Relaxed surfaces of CaLaZn4 (Imm2)

Miller indices refer to the conventional cell with roughly a = 4.6 Å, b = 7.4 Å, c = 7.6 Å. A slab's termination, or an adsorbate's site, needn't be the most stable one. Unless it was free, the lattice is the bulk crystal's, which may come from another functional.

A (011) slab (2 Ca, 2 La and 8 Zn atoms), relaxed in RPBE with the first 6 atoms held:
12
Lattice="4.6847 0 0 2.3424 5.4445 0 0 0 24.2485" pbc="T T F"
La 4.685 2.256 6.66
Zn 2.342 4.394 6.838
Zn 2.342 0.024 7.421
Zn 2.342 2.359 8.752
Zn 4.685 3.239 9.736
Ca 2.342 5.43 9.69
La 2.342 2.35 11.951
Zn 4.685 4.562 12.106
Zn 4.685 0.15 12.978
Zn 4.685 2.531 14.284
Zn 2.342 3.552 14.884
Ca 2.342 0.245 15.118

A (011) slab with H added as an adsorbate (4 Ca, 1 H, 4 La and 16 Zn atoms), relaxed in RPBE with the first 12 atoms held:
25
Lattice="2.3424 5.4445 0 -7.0271 5.4445 0 0 0 24.2485" pbc="T T F"
Ca -4.685 5.636 6.638
Ca 0 5.636 6.638
Zn -2.342 3.497 6.809
Zn -4.685 8.941 6.809
Zn 0 2.484 7.435
Zn -2.342 7.929 7.435
Zn 0 0.112 8.808
Zn -2.342 5.557 8.808
La -2.342 2.367 9.736
Zn -4.685 4.551 9.663
Zn 0 4.551 9.663
La -4.685 7.812 9.736
Zn -0.011 3.179 12.007
Ca -2.329 5.457 12.004
Zn -2.341 8.651 11.996
Ca 2.321 5.406 12.062
Zn -4.691 7.76 12.934
Zn -2.354 2.335 13.054
Zn -4.683 5.451 14.319
Zn -0.013 5.508 14.407
Zn -2.347 4.363 14.868
Zn -4.682 9.965 14.994
La 0.124 2.31 15.142
La -2.476 7.723 15.122
H -4.69 8.57 16.075

A (011) slab with H added as an adsorbate (4 Ca, 1 H, 4 La and 16 Zn atoms), relaxed in RPBE with the first 12 atoms held:
25
Lattice="2.3424 5.4445 0 -7.0271 5.4445 0 0 0 24.2485" pbc="T T F"
La 0 2.256 6.66
La -2.342 7.701 6.66
Zn -2.342 4.394 6.838
Zn -4.685 9.839 6.838
Zn -4.685 5.469 7.421
Zn 0 5.469 7.421
Zn -2.342 2.359 8.752
Zn -4.685 7.803 8.752
Zn 0 3.239 9.736
Ca -2.342 5.43 9.69
Zn -2.342 8.683 9.736
Ca -4.685 10.875 9.69
La -2.357 2.345 11.946
La -4.674 7.829 12.049
Zn -4.666 4.589 12.127
Zn -0.015 4.566 12.087
Zn -0.014 0.167 12.856
Zn -2.316 5.588 13.026
Zn -0.011 2.595 14.188
Zn -2.355 7.94 14.333
Zn -2.358 3.582 14.883
Zn -4.689 8.945 14.971
Ca 0.146 5.691 15.133
Ca -4.833 5.669 15.157
H -4.692 10.366 15.989

A (011) slab with OH added as an adsorbate (4 Ca, 1 H, 4 La, 1 O and 16 Zn atoms), relaxed in RPBE with the first 12 atoms held:
26
Lattice="2.3424 5.4445 0 -7.0271 5.4445 0 0 0 24.2485" pbc="T T F"
Ca -4.685 5.636 6.638
Ca 0 5.636 6.638
Zn -2.342 3.497 6.809
Zn -4.685 8.941 6.809
Zn 0 2.484 7.435
Zn -2.342 7.929 7.435
Zn 0 0.112 8.808
Zn -2.342 5.557 8.808
La -2.342 2.367 9.736
Zn -4.685 4.551 9.663
Zn 0 4.551 9.663
La -4.685 7.812 9.736
Ca -0.03 0.058 11.911
Ca -2.292 5.447 12.008
Zn -2.349 8.633 12.042
Zn 0.007 3.203 12.084
Zn -4.695 7.709 12.957
Zn -2.357 2.254 13.108
Zn -4.656 5.203 14.094
Zn -0.051 5.444 14.463
Zn -4.729 9.837 14.634
Zn -2.326 4.188 14.899
La -2.678 7.542 15.32
La 0.318 2.095 15.356
O -4.682 7.257 16.733
H -4.674 6.423 17.237

A (011) slab with OH added as an adsorbate (4 Ca, 1 H, 4 La, 1 O and 16 Zn atoms), relaxed in RPBE with the first 12 atoms held:
26
Lattice="2.3424 5.4445 0 -7.0271 5.4445 0 0 0 24.2485" pbc="T T F"
La 0 2.256 6.66
La -2.342 7.701 6.66
Zn -2.342 4.394 6.838
Zn -4.685 9.839 6.838
Zn -4.685 5.469 7.421
Zn 0 5.469 7.421
Zn -2.342 2.359 8.752
Zn -4.685 7.803 8.752
Zn 0 3.239 9.736
Ca -2.342 5.43 9.69
Zn -2.342 8.683 9.736
Ca -4.685 10.875 9.69
La -2.375 2.352 11.957
La -4.661 7.818 12.043
Zn -4.671 4.587 12.142
Zn -0.012 4.572 12.078
Zn -0.024 0.171 12.826
Zn -2.308 5.578 13.049
Zn -0.056 2.606 14.14
Zn -2.316 7.886 14.378
Zn -2.376 3.604 14.929
Zn -4.704 8.778 14.929
Ca -4.97 5.591 15.236
Ca 0.25 5.685 15.208
O -4.722 10.57 16.295
H -4.726 10.214 17.2

A (011) slab with OH added as an adsorbate (4 Ca, 1 H, 4 La, 1 O and 16 Zn atoms), relaxed in RPBE with the first 12 atoms held:
26
Lattice="2.3424 5.4445 0 -7.0271 5.4445 0 0 0 24.2485" pbc="T T F"
Ca -4.685 5.636 6.638
Ca 0 5.636 6.638
Zn -2.342 3.497 6.809
Zn -4.685 8.941 6.809
Zn 0 2.484 7.435
Zn -2.342 7.929 7.435
Zn 0 0.112 8.808
Zn -2.342 5.557 8.808
La -2.342 2.367 9.736
Zn -4.685 4.551 9.663
Zn 0 4.551 9.663
La -4.685 7.812 9.736
Ca 2.333 5.449 11.94
Ca -2.337 5.485 11.96
Zn -2.337 8.66 12.022
Zn -0.004 3.218 12.054
Zn -2.398 2.259 13.007
Zn -4.642 7.709 13.016
Zn -4.695 5.328 14.197
Zn -0.01 5.349 14.23
Zn -2.353 4.254 14.732
Zn -4.695 9.72 14.742
La -0.008 2.132 15.056
La -2.367 7.553 15.493
O -2.468 7.48 17.626
H -2.515 7.442 18.59

A (011) slab (4 Ca, 4 La and 16 Zn atoms), relaxed in RPBE with the first 12 atoms held:
24
Lattice="2.3424 5.4445 0 -7.0271 5.4445 0 0 0 24.2485" pbc="T T F"
Ca -4.685 5.636 6.638
Ca 0 5.636 6.638
Zn -2.342 3.497 6.809
Zn -4.685 8.941 6.809
Zn 0 2.484 7.435
Zn -2.342 7.929 7.435
Zn 0 0.112 8.808
Zn -2.342 5.557 8.808
La -2.342 2.367 9.736
Zn -4.685 4.551 9.663
Zn 0 4.551 9.663
La -4.685 7.812 9.736
Zn -0.002 3.193 12.024
Ca -7.026 5.443 11.99
Ca -2.342 5.443 11.983
Zn -2.342 8.637 12.024
Zn -2.347 2.307 13.019
Zn -4.692 7.749 13.015
Zn -4.686 5.407 14.309
Zn -0.002 5.408 14.307
Zn -2.341 4.337 14.845
Zn -4.688 9.786 14.851
La -0.004 2.191 15.091
La -2.35 7.635 15.092

A (011) slab with O added as an adsorbate (4 Ca, 4 La, 1 O and 16 Zn atoms), relaxed in RPBE with the first 12 atoms held:
25
Lattice="2.3424 5.4445 0 -7.0271 5.4445 0 0 0 24.2485" pbc="T T F"
Ca -4.685 5.636 6.638
Ca 0 5.636 6.638
Zn -2.342 3.497 6.809
Zn -4.685 8.941 6.809
Zn 0 2.484 7.435
Zn -2.342 7.929 7.435
Zn 0 0.112 8.808
Zn -2.342 5.557 8.808
La -2.342 2.367 9.736
Zn -4.685 4.551 9.663
Zn 0 4.551 9.663
La -4.685 7.812 9.736
Ca -2.277 5.479 12.011
Zn -0.016 3.184 12.064
Ca 2.277 5.421 12.068
Zn -2.338 8.697 12.055
Zn -4.677 7.642 12.836
Zn -2.371 2.321 13.086
Zn -4.649 5.312 14.157
Zn -0.027 5.507 14.432
Zn -2.328 4.288 14.886
Zn -4.654 10.137 15.049
La 0.354 2.35 15.314
La -2.667 7.691 15.302
O -4.65 8.341 16.122

A (011) slab with O added as an adsorbate (4 Ca, 4 La, 1 O and 16 Zn atoms), relaxed in RPBE with the first 12 atoms held:
25
Lattice="2.3424 5.4445 0 -7.0271 5.4445 0 0 0 24.2485" pbc="T T F"
La 0 2.256 6.66
La -2.342 7.701 6.66
Zn -2.342 4.394 6.838
Zn -4.685 9.839 6.838
Zn -4.685 5.469 7.421
Zn 0 5.469 7.421
Zn -2.342 2.359 8.752
Zn -4.685 7.803 8.752
Zn 0 3.239 9.736
Ca -2.342 5.43 9.69
Zn -2.342 8.683 9.736
Ca -4.685 10.875 9.69
La -2.381 2.362 11.928
La -4.654 7.79 12.027
Zn 0.001 4.582 12.07
Zn -4.681 4.573 12.181
Zn -0.025 0.211 12.804
Zn -2.294 5.588 13.02
Zn -0.041 2.664 14.044
Zn -2.346 7.919 14.269
Zn -2.39 3.639 14.853
Zn -4.707 8.859 14.971
Ca -5.05 5.681 15.293
Ca 0.333 5.75 15.279
O -4.715 10.577 15.896

A (011) slab with CO added as an adsorbate (1 C, 4 Ca, 4 La, 1 O and 16 Zn atoms), relaxed in RPBE with the first 12 atoms held:
26
Lattice="2.3424 5.4445 0 -7.0271 5.4445 0 0 0 24.2485" pbc="T T F"
Ca -4.685 5.636 6.638
Ca 0 5.636 6.638
Zn -2.342 3.497 6.809
Zn -4.685 8.941 6.809
Zn 0 2.484 7.435
Zn -2.342 7.929 7.435
Zn 0 0.112 8.808
Zn -2.342 5.557 8.808
La -2.342 2.367 9.736
Zn -4.685 4.551 9.663
Zn 0 4.551 9.663
La -4.685 7.812 9.736
Ca -2.337 5.469 11.949
Zn -0.007 3.228 12.041
Ca 2.322 5.458 11.985
Zn -2.343 8.676 12.029
Zn -2.359 2.278 12.984
Zn -4.69 7.744 12.953
Zn -4.733 5.383 14.237
Zn -0.043 5.4 14.237
Zn -2.374 4.291 14.739
Zn -4.755 9.799 14.838
La 0.086 2.21 15.207
La -2.429 7.603 15.2
C -4.864 8.064 16.442
O -3.868 8.008 17.182

A (011) slab with CO added as an adsorbate (1 C, 4 Ca, 4 La, 1 O and 16 Zn atoms), relaxed in RPBE with the first 12 atoms held:
26
Lattice="2.3424 5.4445 0 -7.0271 5.4445 0 0 0 24.2485" pbc="T T F"
Ca -4.685 5.636 6.638
Ca 0 5.636 6.638
Zn -2.342 3.497 6.809
Zn -4.685 8.941 6.809
Zn 0 2.484 7.435
Zn -2.342 7.929 7.435
Zn 0 0.112 8.808
Zn -2.342 5.557 8.808
La -2.342 2.367 9.736
Zn -4.685 4.551 9.663
Zn 0 4.551 9.663
La -4.685 7.812 9.736
Ca -2.312 5.472 11.95
Zn -0.006 3.224 12.04
Ca -7.024 5.445 11.983
Zn -2.329 8.675 12.034
Zn -2.346 2.265 12.978
Zn -4.686 7.738 12.952
Zn -4.645 5.401 14.231
Zn 0.055 5.358 14.225
Zn -2.315 4.292 14.74
Zn -4.609 9.775 14.833
La 0.069 2.167 15.206
La -2.419 7.625 15.201
C -4.502 8.048 16.417
O -5.496 7.997 17.164

A (011) slab (3 Ca, 3 La and 12 Zn atoms), relaxed in r2SCAN+rVV10 with the first 6 atoms held:
18
Lattice="4.583 0 0 2.2915 5.2669 0 0 0 29.2606" pbc="T T F"
La 2.291 2.22 13.087
Zn 4.583 4.34 13.214
Zn 4.583 0.014 14.083
Zn 4.583 2.37 15.205
Zn 2.291 3.248 16.137
Ca 2.291 0.073 16.174
La 4.583 2.124 7.79
Zn 2.291 4.208 8.181
Zn 4.583 5.223 8.725
Zn 2.291 2.255 9.885
Zn 4.583 3.17 10.822
Ca 4.583 0.029 10.96
La 4.583 2.233 18.264
Zn 2.291 4.372 18.557
Zn 2.291 0.128 19.386
Zn 2.291 2.456 20.568
Zn 4.583 3.426 21.121
Ca 4.583 0.259 21.515

A (121) slab (5 Ca, 5 La and 20 Zn atoms), relaxed in r2SCAN+rVV10 with the first 8 atoms held:
30
Lattice="5.7438 0 0 -2.6929 8.2309 0 0 0 27.9046" pbc="T T F"
Zn -0.929 5.412 12.017
Zn 0.987 2.262 13.198
Zn 3.038 6.183 13.789
La 0.101 7.759 13.805
Ca 3.898 3.212 14.037
Zn 0.878 4.743 14.05
Zn -0.064 0.411 14.707
Zn -0.842 5.492 15.887
Zn 2.194 3.901 8.204
La 3.754 1.159 8.381
Ca -0.752 5.042 8.516
Zn -1.715 7.963 8.647
Zn 2.069 6.426 8.787
Zn 0.854 2.141 9.355
Zn 0.124 7.233 10.456
Zn -0.962 2.974 10.973
La 1.924 4.503 11.181
Zn 2.687 1.494 11.288
Ca 5.689 0.012 11.43
La 0.97 2.758 16.401
Zn 3.911 1.181 16.517
Ca 2.065 6.431 16.657
Zn -0.883 7.911 16.829
Zn 3.824 3.633 17.428
Zn 0.039 0.469 18.506
Zn 1.904 4.442 19.072
Zn -0.067 2.858 19.237
La -0.995 5.845 19.306
Ca 2.909 1.454 19.476
Zn 1.826 6.952 19.689

A (100) slab (5 Ca, 5 La and 20 Zn atoms), relaxed in r2SCAN+rVV10:
30
Lattice="7.4102 0 0 0 7.4867 0 0 0 24.806" pbc="T T F"
La 3.705 0.693 7.781
Zn 2.435 5.131 7.842
Zn 4.975 5.131 7.842
Ca 0 7.342 7.806
Zn 1.281 2.812 7.854
Zn 6.13 2.812 7.854
Zn 1.406 1.468 10.093
Zn 6.004 1.468 10.093
Zn 2.357 6.56 10.054
Zn 5.054 6.56 10.054
Ca 3.705 3.683 10.239
La 0 4.446 10.199
La 3.705 0.599 12.403
Zn 1.403 2.757 12.403
Zn 6.007 2.757 12.403
Zn 2.224 5.278 12.403
Zn 5.186 5.278 12.403
Ca 0 7.483 12.403
Ca 3.705 3.683 14.567
La 0 4.446 14.607
Zn 1.406 1.468 14.713
Zn 6.004 1.468 14.713
Zn 2.357 6.56 14.752
Zn 5.054 6.56 14.752
La 3.705 0.693 17.025
Zn 1.281 2.812 16.952
Zn 6.13 2.812 16.952
Zn 2.435 5.131 16.964
Zn 4.975 5.131 16.964
Ca 0 7.342 17

A (112) slab (5 Ca, 5 La and 20 Zn atoms), relaxed in r2SCAN+rVV10 with the first 12 atoms held:
30
Lattice="5.7438 0 0 2.7922 8.1977 0 0 0 27.9033" pbc="T T F"
Zn 3.779 5.965 11.573
La 3.757 2.634 11.672
Zn 5.498 7.906 11.984
Zn 6.694 2.93 13.22
Ca 8.519 8.192 13.487
Zn 2.728 4.81 13.663
Zn 2.815 0.988 14.273
La 5.586 5.854 14.372
Zn 4.535 2.929 14.684
Zn 2.779 6.15 15.92
Ca 1.811 3.214 16.187
Zn 4.556 8.031 16.363
Ca 4.845 1.802 8.085
Zn 6.041 4.588 8.174
Zn 7.733 6.406 8.49
Zn 1.945 2.711 8.884
La 4.787 7.602 8.992
Zn 3.666 4.611 9.154
Zn 7.682 7.955 10.533
Zn 0.916 1.563 10.992
Ca 6.704 4.992 10.984
La 4.635 0.911 16.955
Zn 4.667 4.194 16.989
Zn 6.338 6.079 17.361
Zn 1.806 1.235 18.677
Ca 3.523 6.433 18.882
Zn 3.558 3.136 19.069
Zn 6.302 7.528 19.407
La 6.42 4.095 19.739
Zn 5.16 1.236 19.838

A (103) slab (5 Ca, 5 La and 20 Zn atoms), relaxed in r2SCAN+rVV10 with the first 6 atoms held:
30
Lattice="7.4102 0 0 -3.7051 7.8276 0 0 0 24.9736" pbc="T T F"
La 0 0.518 12.203
Zn 2.26 2.946 12.538
Zn 5.15 2.946 12.538
Zn -2.305 5.57 12.51
Zn 2.305 5.57 12.51
Ca 3.705 0.21 12.77
La 3.705 0.487 7.882
Zn -1.282 2.783 8.246
Zn 1.282 2.783 8.246
Zn -1.255 5.383 8.197
Zn 1.255 5.383 8.197
Ca 3.705 7.735 8.311
La 3.705 4.309 9.994
Zn 2.323 1.569 10.334
Zn 5.088 1.569 10.334
Zn -1.455 6.813 10.324
Zn 1.455 6.813 10.324
Ca 0 4.089 10.758
La 0 4.544 14.257
Zn 1.399 1.727 14.709
Zn 6.011 1.727 14.709
Zn -2.193 6.978 14.733
Zn 2.193 6.978 14.733
Ca 3.705 4.271 15.03
La 3.705 0.818 16.599
Zn -1.264 3.115 16.84
Zn 1.264 3.115 16.84
Zn -1.277 5.723 16.817
Zn 1.277 5.723 16.817
Ca 0 0.191 17.168

A (123) slab (6 Ca, 6 La and 24 Zn atoms), relaxed in r2SCAN+rVV10 with the first 16 atoms held:
36
Lattice="5.7438 0 0 -1.1232 11.7331 0 0 0 26.545" pbc="T T F"
Zn -0.245 7.352 11.132
Zn 3.779 5.369 11.179
Zn 0.899 0.971 11.593
Zn 3.743 10.772 11.594
La 3.757 2.15 12.042
Ca 2.775 7.976 12.53
Zn 1.583 11.108 13.019
Zn -0.136 9.125 13.066
Zn 0.951 2.794 13.48
Zn 2.728 4.726 13.479
La -0.158 5.905 13.929
Ca 4.604 11.731 14.416
Zn 4.535 3.13 14.905
Zn 2.815 1.147 14.952
Zn 2.779 6.549 15.367
Zn 4.556 8.481 15.366
Zn 0.271 3.247 8.218
Zn 2.033 5.011 8.206
La 4.796 6.433 8.327
Ca 4.84 0.47 8.741
Zn 3.727 3.486 9.18
Zn 1.957 1.635 9.315
Zn 1.955 7.1 9.675
Zn 3.734 8.948 9.775
La 0.801 10.106 10.154
Ca 0.945 4.316 10.864
La 1.683 9.644 15.676
Ca 1.761 3.759 16.336
Zn 4.545 4.906 16.739
Zn 0.543 6.742 16.862
Zn 1.746 0.567 17.248
Zn 4.553 10.396 17.266
La 4.621 1.722 17.651
Ca 3.465 7.433 18.176
Zn 0.517 8.788 18.322
Zn 2.251 10.671 18.392

A (132) slab (6 Ca, 6 La and 24 Zn atoms), relaxed in r2SCAN+rVV10 with the first 14 atoms held:
36
Lattice="5.7438 0 0 1.2225 11.7717 0 0 0 26.3052" pbc="T T F"
Ca 6.949 11.757 10.964
La 5.845 8.117 11.58
Zn 3.038 6.579 11.925
Zn 0.987 2.627 12.245
Zn 2.986 9.183 12.256
Zn 0.878 5.237 12.508
Ca 3.898 3.744 12.845
La 2.794 0.104 13.461
Zn 1.209 10.338 13.805
Zn 5.679 1.17 14.137
Zn 4.902 6.386 14.125
Zn 4.793 8.995 14.388
Ca 2.07 7.502 14.725
La 0.965 3.862 15.341
La 3.756 0.525 7.883
Zn 2.173 10.899 8.255
Zn 0.946 1.607 8.665
Zn 6.013 6.893 8.841
Zn 5.923 9.465 8.781
Ca 3.096 8.087 8.964
La 1.936 4.329 9.672
Zn 4.85 2.84 9.967
Zn 4.033 10.64 10.299
Zn 4.806 5.348 10.434
Zn 2.753 1.507 10.603
Zn 3.869 2.293 15.7
Zn 3.085 10.171 15.965
Zn 3.83 4.904 16.066
Zn 1.791 0.91 16.361
Ca 5.972 11.212 16.668
La 4.8 7.516 17.289
Zn 1.942 6.071 17.533
Zn 5.677 2.151 17.629
Zn 1.892 8.663 17.555
Zn 5.61 4.636 18.1
Ca 2.849 3.198 18.455

A (114) slab (7 Ca, 7 La and 28 Zn atoms), relaxed in r2SCAN+rVV10 with the first 16 atoms held:
42
Lattice="8.6602 0 0 0.4677 8.7003 0 0 0 27.1888" pbc="T T F"
Zn 2.85 7.816 11.471
Zn 0.459 6.776 11.771
Zn 4.049 5.366 12.109
Zn 1.696 4.248 12.429
Ca 7.265 4.438 12.62
La 0.469 1.182 12.882
Zn 6.021 1.335 13.158
Zn 3.629 0.294 13.458
Zn 7.687 7.585 13.796
Zn 5.334 6.466 14.116
Ca 2.243 6.656 14.307
La 4.107 3.4 14.569
Zn 0.998 3.553 14.846
Zn 7.267 2.513 15.145
Zn 2.197 1.103 15.483
Zn 8.972 8.685 15.804
La 7.356 3.336 7.958
Zn 4.236 3.079 8.327
Zn 1.847 2.247 8.585
Zn 5.469 0.998 8.77
Zn 3.059 0.058 9.139
Ca 9.024 8.594 9.146
La 2.426 5.473 9.479
Zn 7.982 5.574 9.838
Zn 5.547 4.563 10.061
Zn 0.437 3.213 10.437
Zn 6.795 2.019 10.738
La 5.947 7.613 11.149
Ca 3.698 2.304 11.165
Ca 5.429 0.239 16.076
La 7.72 5.56 16.052
Zn 4.543 5.803 16.524
Zn 2.205 4.765 16.826
Zn 5.731 3.272 17.221
Zn 3.32 2.323 17.397
Ca 0.21 2.406 17.752
La 2.762 7.959 17.962
Zn 8.215 7.839 18.132
Zn 5.807 6.873 18.456
Zn 0.745 5.659 18.694
Zn 7.003 4.752 18.911
Ca 3.876 4.531 19.334

A (010) slab (4 Ca, 4 La and 16 Zn atoms), relaxed in r2SCAN+rVV10 with the first 8 atoms held:
24
Lattice="4.583 0 0 0 7.4867 0 0 0 29.0599" pbc="T T F"
Zn 0 4.721 12.429
Zn 2.291 6 12.384
Ca 0 0.026 13.83
La 2.291 3.124 13.83
Zn 0 4.721 15.23
Zn 2.291 6 15.275
Zn 2.291 0.977 16.134
Zn 0 2.257 16.089
Zn 0 4.654 8.092
Zn 2.291 6.011 8.116
Zn 2.291 1.055 8.612
Zn 0 2.176 8.665
Ca 2.291 3.711 10.132
La 0 6.912 10.135
Zn 2.291 0.97 11.57
Zn 0 2.249 11.63
Ca 2.291 3.739 17.525
La 0 6.948 17.543
Zn 2.291 1.059 19.07
Zn 0 2.279 19.191
Zn 0 4.751 19.725
Zn 2.291 6.061 19.672
La 2.291 3.386 21.154
Ca 0 7.413 21.262

A (211) slab (5 Ca, 5 La and 20 Zn atoms), relaxed in r2SCAN+rVV10 with the first 12 atoms held:
30
Lattice="5.7438 0 0 -0.0993 10.5334 0 0 0 25.2766" pbc="T T F"
Zn 3.881 8.201 10.766
Zn 4.793 2.064 11.138
Ca 4.797 5.24 11.153
La 1.023 8.324 12.022
Zn 1.209 0.938 12.073
Zn 1.965 5.271 12.42
Zn 3.016 2.926 12.868
Zn 3.829 7.322 13.24
Ca 3.833 10.498 13.254
La 0.158 3.048 14.124
Zn 0.245 6.196 14.175
Zn 1.001 10.529 14.521
La 2.965 8.181 7.875
Zn 3.241 0.928 8.053
Zn 4.188 5.333 8.343
Zn 4.717 2.87 8.663
Zn 0.012 7.295 8.959
Ca 0.049 10.486 9.077
La 1.917 3.189 9.876
Zn 2.14 6.286 10.032
Zn 2.977 0.006 10.368
Zn 2.025 8.154 14.926
Zn 2.899 1.953 15.27
Ca 3.051 5.1 15.387
La 4.851 8.329 16.23
Zn 4.987 0.933 16.392
Zn 0.251 5.377 16.62
Zn 0.78 2.923 16.978
Zn 1.761 7.279 17.277
Ca 2.075 0.038 17.459

A (101) slab (4 Ca, 4 La and 16 Zn atoms), relaxed in r2SCAN+rVV10 with the first 9 atoms held:
24
Lattice="5.7438 0 0 -0.9638 5.6624 0 0 0 30.1543" pbc="T T F"
Ca 3.932 1.529 12.066
Zn 1.1 2.029 13.23
Zn 2.965 4.237 13.23
Zn 2.151 0.017 14.517
Zn 5.125 3.539 14.517
La 5.037 0.596 15.638
Ca 2.104 3.073 15.975
Zn 2.1 0.119 17.139
Zn 5.016 3.572 17.139
La 2.054 3.115 7.969
Ca 5.631 0.096 8.273
Zn 2.827 0.436 9.282
Zn 4.825 2.803 9.282
Zn 1.203 2.005 10.623
Zn 3.005 4.14 10.623
La 0.168 4.707 11.753
Zn 0.317 1.533 18.401
Zn 3.322 5.093 18.401
La 3.193 2.154 19.499
Ca 0.359 4.546 19.938
Zn 0.164 1.548 21.014
Zn 3.281 5.241 21.014
Zn 2.392 1.08 22.102
Zn 4.116 3.123 22.102

A (231) slab (7 Ca, 7 La and 28 Zn atoms), relaxed in r2SCAN+rVV10 with the first 16 atoms held:
42
Lattice="5.7438 0 0 2.1863 13.5027 0 0 0 26.8946" pbc="T T F"
Zn 4.001 8.378 11.129
Zn 5.002 12.72 11.408
La 6.808 9.919 11.459
Ca 7.913 13.484 12.419
Zn 3.95 10.605 12.518
Zn 2.706 1.478 12.737
Zn 4.866 2.942 12.768
Zn 5.866 7.283 13.047
La 1.929 4.483 13.098
Ca 3.034 8.047 14.059
Zn 4.815 5.169 14.157
Zn 5.757 9.544 14.377
Zn 2.173 11.008 14.407
Zn 0.987 1.847 14.687
La 4.98 12.549 14.737
Ca 3.898 2.61 15.698
Zn 5.955 5.645 8.132
La 2.894 7.323 8.148
Zn 3.778 4.455 8.16
Zn 7.048 9.943 8.424
Ca 4.102 10.958 9.066
Zn 5.763 7.93 9.283
Zn 6.914 12.291 9.547
Zn 0.972 0.319 9.723
Zn 1.878 4.588 9.747
La 3.747 1.781 9.767
Zn 0.877 2.568 10.905
Ca 4.806 5.416 10.915
Zn 1.821 6.937 11.031
Zn 7.857 13.227 15.87
Zn 0.95 4.078 16.05
Zn 3.07 5.575 16.081
Zn 4.013 9.912 16.273
La 5.783 7.091 16.369
Zn 2.842 7.908 17.276
Ca 6.954 10.663 17.441
Zn 3.971 12.125 17.532
Zn 3.79 0.19 17.675
Zn 4.966 4.496 17.879
La 0.909 1.603 18.112
Zn 3.732 2.547 18.806
Ca 2.168 5.272 18.925
